Relaxed structures from a DFT study of F on O's site in a stack of amorphous HfO2 between TiN(001) electrodes with 5.2 more O per nm²

They can include metastable forms and reference structures, such as a clean host or a free molecule. Learned potentials proposed many of the starting structures, and made any amorphous part.

A periodic cell (FHf53N65O117Ti65), relaxed in r2SCAN:
301
Lattice="10.79 0 0 0 10.79 0 0.7237 -0.3621 28.615" pbc="T T T"
N 2.085 10.209 0.02
Ti 4.33 10.672 0.036
N 3.878 1.91 0.127
Ti 10.066 3.121 0.061
N 9.668 5.208 0.076
N 2.992 6.065 0.104
N 7.193 6.879 0.127
Ti 2.478 8.155 0.066
N 8.841 9.366 0.124
N 6.333 0.256 0.202
N 10.447 1.082 0.223
N 7.971 2.72 0.22
N 1.347 3.54 0.192
N 5.53 4.403 0.183
N 0.502 7.713 0.164
N 4.748 8.571 0.161
Ti 6.374 0.271 2.237
N 8.404 0.654 2.22
Ti 10.436 1.034 2.242
N 1.762 1.484 2.182
Ti 3.886 1.911 2.227
N 5.923 2.317 2.211
Ti 7.96 2.717 2.234
N 10.06 3.146 2.196
N 3.434 3.98 2.174
Ti 5.521 4.377 2.229
N 7.59 4.809 2.193
Ti 9.651 5.239 2.246
N 0.933 5.637 2.188
Ti 3.001 6.053 2.222
N 5.096 6.478 2.186
Ti 7.197 6.886 2.236
N 9.235 7.299 2.19
Ti 0.473 7.745 2.22
N 2.586 8.144 2.163
Ti 4.702 8.561 2.205
N 6.767 8.966 2.191
Ti 8.85 9.381 2.223
N 0.093 9.794 2.241
Ti 2.112 10.215 2.208
N 4.249 10.624 2.171
Ti 1.363 3.542 2.252
Ti 1.763 1.487 4.316
N 3.842 1.905 4.335
Ti 10.06 3.142 4.316
N 1.351 3.566 4.347
Ti 3.432 3.972 4.306
N 5.503 4.388 4.331
Ti 7.582 4.803 4.337
N 9.651 5.228 4.331
Ti 0.93 5.64 4.318
N 3.01 6.054 4.312
Ti 5.086 6.471 4.337
N 7.165 6.888 4.316
N 0.516 7.722 4.334
Ti 2.599 8.144 4.314
N 4.67 8.553 4.314
Ti 6.74 8.971 4.337
N 8.817 9.382 4.34
N 2.176 10.213 4.316
Ti 4.249 10.629 4.292
N 6.33 0.248 4.354
Ti 8.403 0.663 4.372
N 10.475 1.077 4.354
Ti 5.92 2.312 4.358
N 7.988 2.731 4.351
Ti 9.237 7.31 4.36
Ti 10.884 9.805 4.381
Ti 1.356 3.559 6.435
Ti 5.504 4.344 6.426
Ti 9.664 5.201 6.435
Ti 2.987 6.023 6.406
N 5.083 6.464 6.44
Ti 7.175 6.894 6.407
Ti 0.516 7.731 6.442
Ti 4.666 8.59 6.413
Ti 2.206 10.244 6.437
N 4.253 10.629 6.441
Ti 6.298 0.255 6.474
N 8.398 0.666 6.508
Ti 10.486 1.107 6.457
N 1.765 1.503 6.486
Ti 3.834 1.9 6.462
N 5.914 2.309 6.499
Ti 7.998 2.718 6.462
N 10.069 3.154 6.468
N 3.427 3.971 6.467
N 7.578 4.807 6.476
N 0.93 5.642 6.47
N 9.236 7.316 6.493
N 2.592 8.139 6.461
N 6.729 8.969 6.497
Ti 8.782 9.41 6.455
N 10.895 9.808 6.504
N 2.988 6.024 8.446
N 10.514 1.104 8.525
N 3.818 1.914 8.505
N 7.977 2.745 8.516
N 5.538 4.358 8.521
N 9.629 5.239 8.483
Ti 5.097 6.423 8.508
N 7.162 6.885 8.458
N 4.635 8.548 8.515
N 2.201 10.235 8.498
N 6.309 0.238 8.583
N 1.367 3.574 8.553
Ti 9.183 7.357 8.636
N 0.532 7.758 8.55
Ti 2.64 8.139 8.602
N 8.779 9.387 8.556
Ti 7.617 4.824 8.678
Ti 0.947 5.628 8.719
Ti 10.927 9.845 8.651
Ti 8.406 0.657 8.81
Ti 1.754 1.527 8.82
Ti 5.928 2.309 8.812
Ti 3.404 3.976 8.845
Ti 6.647 8.928 8.774
Ti 10.056 3.156 8.89
Ti 4.218 -0.089 9.012
O 5.025 6.147 10.354
O 8.63 0.829 10.55
O 0.668 5.801 10.498
O 2.649 7.988 10.493
O 11.05 9.812 10.527
O 5.692 2.432 10.613
O 9.955 3.424 10.601
O 3.672 3.846 10.639
O 7.62 4.918 10.583
O 9.317 7.373 10.569
O 6.361 8.532 10.604
O 4.139 0.221 10.72
O 1.848 1.495 10.713
Hf 5.748 4.432 11.295
Hf 0.649 7.859 11.26
Hf 9.617 5.261 11.571
Hf 4.374 7.621 11.572
Hf 3.732 2.023 11.909
Hf 7.932 8.43 11.91
Hf 0.97 0.221 12.077
O 7.327 10.388 12.376
Hf 8.425 1.326 12.457
O 7.296 2.913 12.576
O 1.581 9.143 12.646
O 5.463 6.104 12.733
O 10.882 6.599 12.705
O 9.703 8.955 12.7
O 8.292 6.496 12.825
O 2.972 6.834 12.85
O 10.419 1.389 12.99
O 2.372 3.496 13.021
O 4.836 3.645 13.014
O 4.509 9.026 12.974
O 2.528 0.878 13.171
O 9.991 4.206 13.182
O 4.959 1.149 13.573
O 6.977 8.292 13.735
Hf 3.37 5.165 13.893
Hf 6.066 10.117 13.986
Hf 0.669 3.338 14.1
Hf 9.743 7.496 14.131
Hf 2.799 8.623 14.235
Hf 6.274 2.8 14.386
Hf 6.643 6.315 14.413
O 7.491 1.058 14.454
O 7.384 4.478 14.74
O 1.602 4.973 14.977
O 0.788 7.834 14.979
Hf 3.342 0.94 15.164
O 4.899 5.23 15.235
O 4.361 9.865 15.247
O 1.856 10.153 15.252
O 3.199 7.034 15.483
O 9.238 8.938 15.529
O 1.739 2.143 15.587
O 8.566 6.498 15.557
O 10.07 0.72 15.922
O 4.785 2.377 15.871
O 10.191 3.353 15.857
O 6.801 9.918 15.99
O 6.196 7.317 16.191
Hf 10.993 9.596 16.299
Hf 8.128 0.684 16.446
O 7.418 2.688 16.439
Hf 8.714 4.55 16.384
Hf 1.376 6.513 16.541
Hf 0.462 2.039 17.092
Hf 4.564 6.386 17.061
Hf 7.881 8.217 17.063
O 3.516 0.428 17.204
O 10.496 5.556 17.203
Hf 5.054 9.813 17.304
O 0.648 8.092 17.537
Hf 5.694 2.748 17.676
O 4.005 8.236 17.688
O 5.788 4.755 17.838
O 8.957 9.943 17.788
O 0.719 0.109 17.891
O 6.476 0.784 17.892
O 2.74 5.8 17.867
F 9.313 1.787 18.106
O 8.181 6.677 18.304
O 8.441 4.312 18.355
O 6.494 8.859 18.49
O 1.752 2.235 18.627
Hf 2.62 0.399 19.043
Hf 9.964 5.891 19.125
O 4.549 2.048 19.221
O 4.944 6.476 19.369
O 4.546 10.24 19.435
O 10.68 3.916 19.465
Hf 10.076 10.372 19.477
O 6.832 2.862 19.644
Hf 6.87 5.471 19.584
O 9.685 8.299 19.901
Hf 6.286 0.659 19.974
Hf 8.88 2.897 19.963
Hf 2.944 6.095 20.001
O 0.954 6.523 19.974
O 1.303 9.863 19.991
O 2.947 4.096 20.13
O 8.33 0.687 20.281
Hf 5.26 8.366 20.265
O 10.575 1.487 20.44
Hf 1.292 2.934 20.649
O 7.157 7.285 20.597
O 8.665 5.044 20.658
O 3.076 8.01 20.779
O 2.669 1.309 20.854
Hf 4.475 3.048 21.011
Hf 0.817 8.264 21.107
O 5.674 4.663 21.342
O 6.442 9.772 21.252
O 10.128 9.839 21.601
O 5.544 1.45 21.728
Hf 8.497 8.35 21.714
O 8.913 2.868 22.008
O 0.582 4.297 22.05
O 2.972 5.911 22.128
O 9.982 7.074 22.11
O 5.234 7.419 22.156
Hf 9.591 0.932 22.369
O 3.912 9.988 22.42
O 3.003 2.995 22.512
Hf 9.478 4.998 22.691
Hf 2.747 0.801 22.872
O 0.714 1.388 22.953
O 1.428 8.368 23.044
O 8.131 10.313 22.975
O 7.784 6.143 23.14
Hf 3.492 7.853 23.09
Hf 5.844 -0.131 23.152
Hf 5.927 5.644 23.168
Hf 2.029 4.729 23.474
O 4.252 1.187 24.19
O 10.914 5.735 24.204
O 6.465 3.843 24.263
O 6.824 1.196 24.381
O 9.306 3.904 24.423
O 3.946 4.495 24.395
O 9.464 1.169 24.523
O 6.554 9.233 24.471
O 1.878 -0.032 24.567
O 2.43 6.601 24.615
O 4.983 6.797 24.567
O 9.635 8.789 24.551
O 4.005 9.067 24.702
O 1.225 3.339 24.836
Hf 11.235 7.708 24.792
Hf 4.929 2.841 25.101
Hf 8.324 10.151 25.137
Hf 11.418 1.462 25.229
Hf 7.961 2.625 25.269
Hf 10.514 4.617 25.982
Hf 5.575 8.274 25.972
Hf 3.681 5.764 26.08
Hf 2.947 9.928 26.126
O 1.225 8.828 26.363
O 6.269 2.543 26.577
O 10.181 6.674 26.566
O 10.224 -0.23 26.729
O 2.244 1.046 26.747
O 8.086 0.962 26.721
O 8.495 4.225 26.734
O 7.508 8.801 26.724
O 10.626 2.664 26.794
O 4.049 3.768 26.754
O 1.698 5.237 26.754
O 5.686 6.248 26.796
O 3.587 7.791 26.819
O 4.936 10.148 26.791
Ti 11.344 9.551 28.065
Ti 9.12 0.381 28.219
Ti 6.715 1.911 28.26
Ti 10 6.882 28.382
Ti 8.281 4.434 28.526
Ti 2.443 1.15 28.594
Ti 4.174 3.575 28.609
Ti 1.671 5.232 28.604
Ti 5.875 6.115 28.598
Ti 7.525 8.612 28.562

A periodic cell (FHf53N65O117Ti65), relaxed in r2SCAN:
301
Lattice="10.79 0 0 0 10.79 0 0.7237 -0.3621 28.615" pbc="T T T"
N 2.089 10.206 0.021
Ti 4.335 10.671 0.037
N 3.883 1.907 0.126
Ti 10.068 3.117 0.06
N 9.674 5.206 0.077
N 2.997 6.061 0.105
N 7.198 6.876 0.129
Ti 2.482 8.153 0.065
N 8.845 9.362 0.125
N 6.337 0.252 0.203
N 10.448 1.077 0.221
N 7.974 2.718 0.218
N 1.351 3.537 0.191
N 5.534 4.402 0.185
N 0.506 7.711 0.164
N 4.753 8.569 0.162
Ti 6.378 0.269 2.238
N 8.408 0.651 2.221
Ti 10.439 1.032 2.242
N 1.766 1.482 2.182
Ti 3.891 1.909 2.227
N 5.927 2.314 2.211
Ti 7.963 2.715 2.234
N 10.064 3.144 2.195
N 3.438 3.977 2.174
Ti 5.525 4.375 2.229
N 7.594 4.806 2.193
Ti 9.655 5.236 2.246
N 0.938 5.635 2.188
Ti 3.006 6.05 2.222
N 5.101 6.476 2.187
Ti 7.202 6.883 2.237
N 9.239 7.296 2.191
Ti 0.478 7.742 2.221
N 2.59 8.141 2.163
Ti 4.705 8.558 2.205
N 6.771 8.963 2.192
Ti 8.854 9.379 2.225
N 0.097 9.791 2.242
Ti 2.116 10.213 2.208
N 4.253 10.622 2.172
Ti 1.368 3.54 2.251
Ti 1.767 1.485 4.316
N 3.846 1.903 4.335
Ti 10.064 3.14 4.316
N 1.355 3.563 4.347
Ti 3.436 3.969 4.307
N 5.507 4.386 4.332
Ti 7.586 4.801 4.338
N 9.655 5.226 4.331
Ti 0.934 5.637 4.318
N 3.014 6.052 4.312
Ti 5.09 6.469 4.338
N 7.169 6.886 4.317
N 0.52 7.719 4.334
Ti 2.603 8.141 4.315
N 4.674 8.551 4.315
Ti 6.745 8.968 4.338
N 8.821 9.38 4.341
N 2.18 10.211 4.316
Ti 4.253 10.627 4.293
N 6.334 0.246 4.355
Ti 8.407 0.661 4.373
N 10.479 1.074 4.354
Ti 5.924 2.31 4.359
N 7.992 2.729 4.351
Ti 9.241 7.307 4.361
Ti 10.888 9.803 4.381
Ti 1.36 3.557 6.436
Ti 5.508 4.342 6.426
Ti 9.668 5.199 6.435
Ti 2.991 6.021 6.406
N 5.087 6.462 6.441
Ti 7.179 6.892 6.407
Ti 0.519 7.729 6.442
Ti 4.67 8.588 6.413
Ti 2.21 10.242 6.437
N 4.257 10.627 6.442
Ti 6.302 0.253 6.475
N 8.402 0.664 6.508
Ti 10.49 1.105 6.457
N 1.769 1.501 6.486
Ti 3.838 1.898 6.463
N 5.918 2.307 6.5
Ti 8.001 2.716 6.463
N 10.073 3.152 6.468
N 3.431 3.969 6.467
N 7.582 4.805 6.476
N 0.934 5.64 6.47
N 9.24 7.314 6.494
N 2.596 8.138 6.462
N 6.732 8.967 6.498
Ti 8.786 9.408 6.456
N 10.899 9.806 6.505
N 2.991 6.022 8.446
N 10.517 1.103 8.526
N 3.822 1.913 8.506
N 7.981 2.743 8.516
N 5.542 4.356 8.522
N 9.633 5.237 8.484
Ti 5.101 6.421 8.508
N 7.166 6.883 8.459
N 4.639 8.547 8.516
N 2.205 10.234 8.498
N 6.312 0.237 8.584
N 1.371 3.573 8.553
Ti 9.187 7.356 8.637
N 0.536 7.756 8.551
Ti 2.644 8.138 8.601
N 8.783 9.386 8.557
Ti 7.621 4.822 8.679
Ti 0.951 5.627 8.721
Ti 10.931 9.844 8.652
Ti 8.41 0.656 8.811
Ti 1.758 1.525 8.822
Ti 5.931 2.308 8.814
Ti 3.408 3.974 8.846
Ti 6.65 8.926 8.774
Ti 10.059 3.155 8.892
Ti 4.222 -0.09 9.013
O 5.027 6.146 10.355
O 0.672 5.8 10.499
O 2.653 7.987 10.493
O 11.054 9.811 10.527
O 8.634 0.828 10.551
O 5.696 2.431 10.614
O 9.958 3.423 10.603
O 3.674 3.844 10.64
O 7.624 4.918 10.584
O 9.321 7.373 10.57
O 6.364 8.531 10.606
O 4.142 0.22 10.721
O 1.851 1.494 10.715
Hf 5.751 4.432 11.296
Hf 0.654 7.858 11.261
Hf 9.621 5.261 11.573
Hf 4.379 7.623 11.57
Hf 3.735 2.023 11.911
Hf 7.935 8.431 11.911
Hf 0.972 0.22 12.08
O 7.329 10.39 12.377
Hf 8.427 1.327 12.459
O 7.298 2.915 12.578
O 1.585 9.143 12.647
O 5.469 6.104 12.732
O 10.886 6.6 12.706
O 9.707 8.957 12.701
O 8.297 6.497 12.826
O 2.977 6.834 12.85
O 10.421 1.389 12.992
O 2.374 3.495 13.024
O 4.838 3.646 13.014
O 4.513 9.025 12.975
O 2.53 0.878 13.173
O 9.994 4.206 13.185
O 4.962 1.149 13.576
O 6.982 8.294 13.736
Hf 3.372 5.165 13.894
Hf 6.068 10.118 13.988
Hf 0.672 3.339 14.105
Hf 9.747 7.498 14.132
Hf 2.803 8.623 14.235
Hf 6.277 2.802 14.388
Hf 6.647 6.316 14.411
O 7.494 1.06 14.456
O 7.389 4.479 14.741
O 1.606 4.974 14.98
O 0.791 7.833 14.981
Hf 3.343 0.941 15.166
O 4.904 5.229 15.234
O 4.363 9.865 15.249
O 1.858 10.153 15.253
O 3.204 7.034 15.482
O 9.243 8.94 15.532
O 1.739 2.142 15.592
O 8.57 6.5 15.557
O 10.073 0.721 15.926
O 4.786 2.378 15.872
O 10.194 3.355 15.862
O 6.803 9.92 15.992
O 6.199 7.319 16.188
Hf 10.997 9.598 16.301
Hf 8.131 0.685 16.45
O 7.42 2.689 16.44
Hf 8.717 4.553 16.387
Hf 1.381 6.514 16.543
Hf 0.461 2.038 17.099
Hf 4.57 6.386 17.059
Hf 7.884 8.216 17.061
O 3.517 0.427 17.206
O 10.498 5.561 17.205
Hf 5.056 9.814 17.305
O 0.657 8.094 17.539
Hf 5.696 2.748 17.676
O 4.009 8.235 17.688
O 5.793 4.754 17.835
O 8.958 9.94 17.793
O 0.717 0.108 17.898
O 6.48 0.787 17.897
O 2.749 5.797 17.864
F 9.31 1.789 18.106
O 8.182 6.675 18.301
O 8.446 4.313 18.358
O 6.496 8.858 18.489
O 1.759 2.232 18.628
Hf 2.617 0.393 19.045
Hf 9.969 5.897 19.127
O 4.555 2.05 19.225
O 4.954 6.476 19.366
O 4.549 10.24 19.435
O 10.685 3.913 19.465
Hf 10.072 10.358 19.486
Hf 6.876 5.465 19.579
O 6.834 2.875 19.651
O 9.694 8.273 19.907
Hf 6.287 0.662 19.978
Hf 8.885 2.897 19.964
Hf 2.955 6.095 19.998
O 0.968 6.519 19.965
O 1.299 9.859 19.996
O 2.954 4.096 20.128
O 8.331 0.693 20.286
Hf 5.27 8.369 20.262
O 10.579 1.48 20.44
Hf 1.299 2.93 20.646
O 7.164 7.283 20.595
O 8.672 5.045 20.66
O 3.087 8.012 20.777
O 2.67 1.303 20.854
Hf 4.484 3.057 21.011
Hf 0.825 8.255 21.107
O 6.442 9.779 21.255
O 5.683 4.672 21.35
O 10.113 9.824 21.606
O 5.544 1.457 21.73
Hf 8.503 8.303 21.744
O 8.923 2.869 22.01
O 0.588 4.294 22.05
O 2.973 5.915 22.125
O 10.021 7.054 22.104
O 5.244 7.426 22.157
Hf 9.591 0.928 22.368
O 3.92 9.99 22.426
O 3.005 2.996 22.506
Hf 9.497 4.994 22.686
Hf 2.751 0.801 22.873
O 0.714 1.382 22.955
O 1.438 8.372 23.045
O 8.125 10.325 22.992
O 7.812 6.21 23.114
Hf 3.501 7.855 23.089
Hf 5.852 -0.119 23.154
Hf 5.957 5.665 23.164
Hf 2.04 4.727 23.472
O 4.249 1.192 24.194
O 10.928 5.733 24.206
O 6.487 3.882 24.27
O 6.806 1.247 24.368
O 9.311 3.914 24.421
O 3.95 4.49 24.393
O 9.466 1.17 24.524
O 9.636 8.773 24.537
O 6.553 9.253 24.487
O 1.883 -0.034 24.567
O 2.442 6.6 24.614
O 4.997 6.796 24.567
O 4.006 9.061 24.706
O 1.229 3.338 24.834
Hf 11.249 7.705 24.79
Hf 4.955 2.844 25.089
Hf 8.341 10.141 25.142
Hf 11.424 1.462 25.226
Hf 7.975 2.631 25.273
Hf 10.524 4.617 25.983
Hf 5.579 8.274 25.977
Hf 3.691 5.758 26.078
Hf 2.95 9.928 26.127
O 1.23 8.825 26.361
O 6.284 2.553 26.58
O 10.19 6.674 26.566
O 10.221 -0.242 26.724
O 2.241 1.042 26.748
O 8.085 0.954 26.718
O 4.063 3.762 26.749
O 8.505 4.231 26.735
O 7.517 8.791 26.726
O 10.626 2.662 26.791
O 1.707 5.234 26.754
O 5.691 6.245 26.798
O 3.592 7.786 26.821
O 4.939 10.147 26.794
Ti 11.347 9.547 28.065
Ti 9.121 0.377 28.217
Ti 6.72 1.91 28.26
Ti 10.006 6.879 28.382
Ti 8.285 4.434 28.527
Ti 2.446 1.147 28.594
Ti 4.179 3.572 28.605
Ti 1.677 5.229 28.605
Ti 5.879 6.111 28.599
Ti 7.53 8.607 28.564

A periodic cell (FHf53N65O117Ti65), relaxed in r2SCAN:
301
Lattice="10.79 0 0 0 10.79 0 0.7237 -0.3621 28.615" pbc="T T T"
Ti 3.455 3.939 0
N 2.09 10.211 0.021
Ti 4.333 10.673 0.036
N 3.883 1.911 0.128
Ti 10.072 3.123 0.063
N 9.671 5.21 0.078
N 2.996 6.069 0.105
N 7.197 6.88 0.127
Ti 2.484 8.156 0.067
N 8.845 9.367 0.124
N 6.337 0.257 0.203
N 10.455 1.085 0.226
N 7.976 2.722 0.223
N 1.351 3.542 0.195
N 5.534 4.403 0.182
N 0.506 7.714 0.165
N 4.752 8.572 0.164
Ti 6.378 0.273 2.238
N 8.409 0.655 2.221
Ti 10.442 1.036 2.244
N 1.768 1.486 2.184
Ti 3.891 1.911 2.228
N 5.927 2.318 2.213
Ti 7.964 2.719 2.236
N 10.065 3.148 2.199
N 3.439 3.982 2.175
Ti 5.526 4.378 2.229
N 7.594 4.81 2.194
Ti 9.654 5.24 2.247
N 0.937 5.639 2.19
Ti 3.006 6.056 2.223
N 5.101 6.479 2.187
Ti 7.201 6.887 2.237
N 9.239 7.301 2.191
Ti 0.478 7.746 2.221
N 2.59 8.145 2.165
Ti 4.706 8.562 2.206
N 6.771 8.967 2.192
Ti 8.854 9.383 2.224
N 0.097 9.795 2.242
Ti 2.117 10.216 2.21
N 4.254 10.625 2.173
Ti 1.368 3.544 2.254
Ti 1.768 1.488 4.318
N 3.847 1.906 4.337
Ti 10.065 3.144 4.318
N 1.356 3.567 4.349
Ti 3.436 3.973 4.307
N 5.508 4.39 4.332
Ti 7.586 4.805 4.339
N 9.656 5.229 4.332
Ti 0.934 5.641 4.32
N 3.014 6.056 4.314
Ti 5.09 6.473 4.339
N 7.169 6.89 4.317
N 0.52 7.723 4.335
Ti 2.603 8.145 4.315
N 4.674 8.555 4.316
Ti 6.745 8.972 4.338
N 8.822 9.384 4.341
N 2.18 10.214 4.318
Ti 4.254 10.631 4.294
N 6.335 0.25 4.355
Ti 8.408 0.664 4.374
N 10.48 1.078 4.355
Ti 5.925 2.313 4.36
N 7.993 2.732 4.353
Ti 9.241 7.311 4.361
Ti 10.888 9.807 4.382
Ti 1.361 3.56 6.437
Ti 5.508 4.345 6.427
Ti 9.668 5.203 6.436
Ti 2.992 6.025 6.407
N 5.088 6.465 6.442
Ti 7.179 6.896 6.408
Ti 0.52 7.732 6.443
Ti 4.671 8.591 6.414
Ti 2.211 10.245 6.438
N 4.257 10.63 6.443
Ti 6.303 0.256 6.475
N 8.403 0.667 6.509
Ti 10.491 1.108 6.458
N 1.77 1.504 6.488
Ti 3.839 1.902 6.464
N 5.918 2.31 6.501
Ti 8.002 2.719 6.463
N 10.073 3.155 6.47
N 3.432 3.972 6.468
N 7.583 4.808 6.477
N 0.935 5.644 6.472
N 9.24 7.318 6.494
N 2.596 8.141 6.463
N 6.733 8.97 6.498
Ti 8.787 9.411 6.456
N 10.899 9.809 6.505
N 2.993 6.025 8.448
N 10.518 1.105 8.527
N 3.823 1.916 8.506
N 7.982 2.746 8.517
N 5.542 4.359 8.523
N 9.633 5.24 8.484
Ti 5.102 6.424 8.51
N 7.166 6.886 8.459
N 4.639 8.549 8.517
N 2.206 10.236 8.499
N 6.313 0.24 8.584
N 1.372 3.576 8.554
Ti 9.188 7.358 8.638
N 0.536 7.759 8.551
Ti 2.644 8.141 8.603
N 8.783 9.388 8.557
Ti 7.622 4.825 8.679
Ti 0.952 5.63 8.721
Ti 10.931 9.847 8.653
Ti 8.411 0.658 8.81
Ti 1.759 1.528 8.82
Ti 5.932 2.31 8.813
Ti 3.409 3.977 8.847
Ti 6.651 8.929 8.775
Ti 10.06 3.157 8.891
Ti 4.223 -0.088 9.012
O 5.032 6.149 10.357
O 0.672 5.803 10.499
O 2.652 7.989 10.495
O 11.054 9.813 10.528
O 8.633 0.83 10.55
O 5.696 2.433 10.614
O 9.96 3.424 10.602
O 3.677 3.848 10.642
O 7.624 4.918 10.585
O 9.32 7.372 10.57
O 6.366 8.533 10.605
O 4.145 0.221 10.721
O 1.854 1.497 10.714
Hf 5.752 4.433 11.297
Hf 0.651 7.86 11.263
Hf 9.621 5.26 11.573
Hf 4.376 7.622 11.573
Hf 3.738 2.023 11.908
Hf 7.934 8.427 11.911
Hf 0.977 0.222 12.078
O 7.332 10.386 12.378
Hf 8.43 1.323 12.457
O 7.303 2.911 12.579
O 1.585 9.144 12.648
O 5.463 6.102 12.737
O 10.886 6.599 12.706
O 9.707 8.952 12.7
O 8.296 6.494 12.827
O 2.976 6.835 12.853
O 10.424 1.388 12.99
O 2.376 3.497 13.021
O 4.842 3.643 13.016
O 4.513 9.027 12.974
O 2.535 0.88 13.172
O 9.996 4.206 13.185
O 4.965 1.147 13.576
O 6.979 8.289 13.736
Hf 3.376 5.164 13.893
Hf 6.071 10.115 13.987
Hf 0.676 3.341 14.102
Hf 9.746 7.494 14.133
Hf 2.804 8.623 14.236
Hf 6.281 2.797 14.387
Hf 6.645 6.315 14.417
O 7.496 1.054 14.454
O 7.387 4.478 14.742
O 1.609 4.975 14.978
O 0.792 7.834 14.979
Hf 3.349 0.939 15.164
O 4.902 5.23 15.239
O 4.367 9.861 15.249
O 1.862 10.154 15.252
O 3.204 7.038 15.489
O 9.243 8.938 15.527
O 1.747 2.144 15.588
O 8.569 6.498 15.56
O 10.078 0.722 15.92
O 4.79 2.377 15.872
O 10.197 3.353 15.858
O 6.808 9.914 15.99
O 6.2 7.316 16.196
Hf 10.998 9.597 16.296
Hf 8.136 0.68 16.446
O 7.424 2.685 16.438
Hf 8.717 4.548 16.384
Hf 1.38 6.515 16.542
Hf 0.469 2.041 17.092
Hf 4.568 6.383 17.066
Hf 7.889 8.214 17.065
O 3.525 0.425 17.203
O 10.5 5.556 17.202
Hf 5.062 9.81 17.305
O 0.654 8.094 17.537
Hf 5.701 2.745 17.677
O 4.014 8.233 17.698
O 5.792 4.752 17.842
O 8.967 9.944 17.782
O 0.73 0.111 17.887
O 6.481 0.78 17.89
O 2.741 5.801 17.871
F 9.319 1.782 18.108
O 8.188 6.675 18.308
O 8.444 4.308 18.356
O 6.504 8.857 18.493
O 1.76 2.236 18.626
Hf 2.631 0.401 19.041
Hf 9.968 5.88 19.125
O 4.552 2.041 19.218
O 4.944 6.47 19.372
O 4.553 10.237 19.437
O 10.685 3.912 19.46
Hf 10.091 10.382 19.468
O 6.84 2.845 19.642
Hf 6.874 5.472 19.589
O 9.686 8.319 19.893
Hf 6.296 0.652 19.972
Hf 8.883 2.893 19.963
Hf 2.943 6.091 20.005
O 0.949 6.522 19.984
O 1.316 9.862 19.986
O 2.951 4.093 20.134
O 8.338 0.675 20.28
Hf 5.259 8.358 20.265
O 10.58 1.49 20.438
O 7.159 7.28 20.6
Hf 1.295 2.934 20.65
O 8.669 5.037 20.658
O 3.075 8.006 20.782
O 2.677 1.313 20.856
Hf 4.476 3.036 21.012
Hf 0.818 8.27 21.107
O 5.674 4.651 21.336
O 6.45 9.76 21.251
O 10.151 9.851 21.595
O 5.553 1.439 21.728
Hf 8.498 8.392 21.683
O 8.913 2.861 22.008
O 0.586 4.295 22.048
O 2.98 5.905 22.131
O 9.949 7.088 22.115
O 5.233 7.409 22.155
Hf 9.601 0.933 22.372
O 3.913 9.983 22.415
O 3.015 2.991 22.522
Hf 9.469 5 22.696
Hf 2.752 0.8 22.873
O 0.723 1.391 22.952
O 1.427 8.361 23.043
O 8.147 10.301 22.962
Hf 3.494 7.851 23.091
Hf 5.846 -0.145 23.152
Hf 5.902 5.621 23.172
O 7.763 6.072 23.168
Hf 2.026 4.728 23.474
O 4.265 1.176 24.19
O 10.911 5.734 24.201
O 6.451 3.803 24.26
O 6.852 1.148 24.392
O 9.31 3.892 24.425
O 3.953 4.501 24.395
O 9.473 1.166 24.522
O 6.566 9.212 24.458
O 1.884 -0.032 24.568
O 2.428 6.6 24.616
O 4.978 6.798 24.568
O 9.646 8.802 24.566
O 4.013 9.071 24.7
O 1.233 3.339 24.839
Hf 11.232 7.709 24.796
Hf 4.908 2.837 25.113
Hf 8.319 10.156 25.136
Hf 11.422 1.461 25.232
Hf 7.954 2.619 25.265
Hf 10.513 4.614 25.981
Hf 5.582 8.273 25.967
Hf 3.68 5.77 26.082
Hf 2.952 9.928 26.127
O 1.229 8.83 26.366
O 6.261 2.531 26.573
O 10.182 6.673 26.566
O 10.234 -0.221 26.735
O 2.256 1.048 26.746
O 8.092 0.969 26.728
O 8.495 4.218 26.734
O 7.51 8.809 26.724
O 10.637 2.666 26.797
O 4.044 3.775 26.759
O 1.697 5.239 26.756
O 5.689 6.25 26.796
O 3.591 7.794 26.82
O 4.943 10.146 26.791
Ti 11.351 9.553 28.067
Ti 9.128 0.383 28.223
Ti 6.721 1.908 28.258
Ti 10.003 6.882 28.383
Ti 8.284 4.433 28.527
Ti 2.448 1.152 28.595
Ti 1.674 5.235 28.605
Ti 5.88 6.117 28.597
Ti 7.529 8.615 28.563
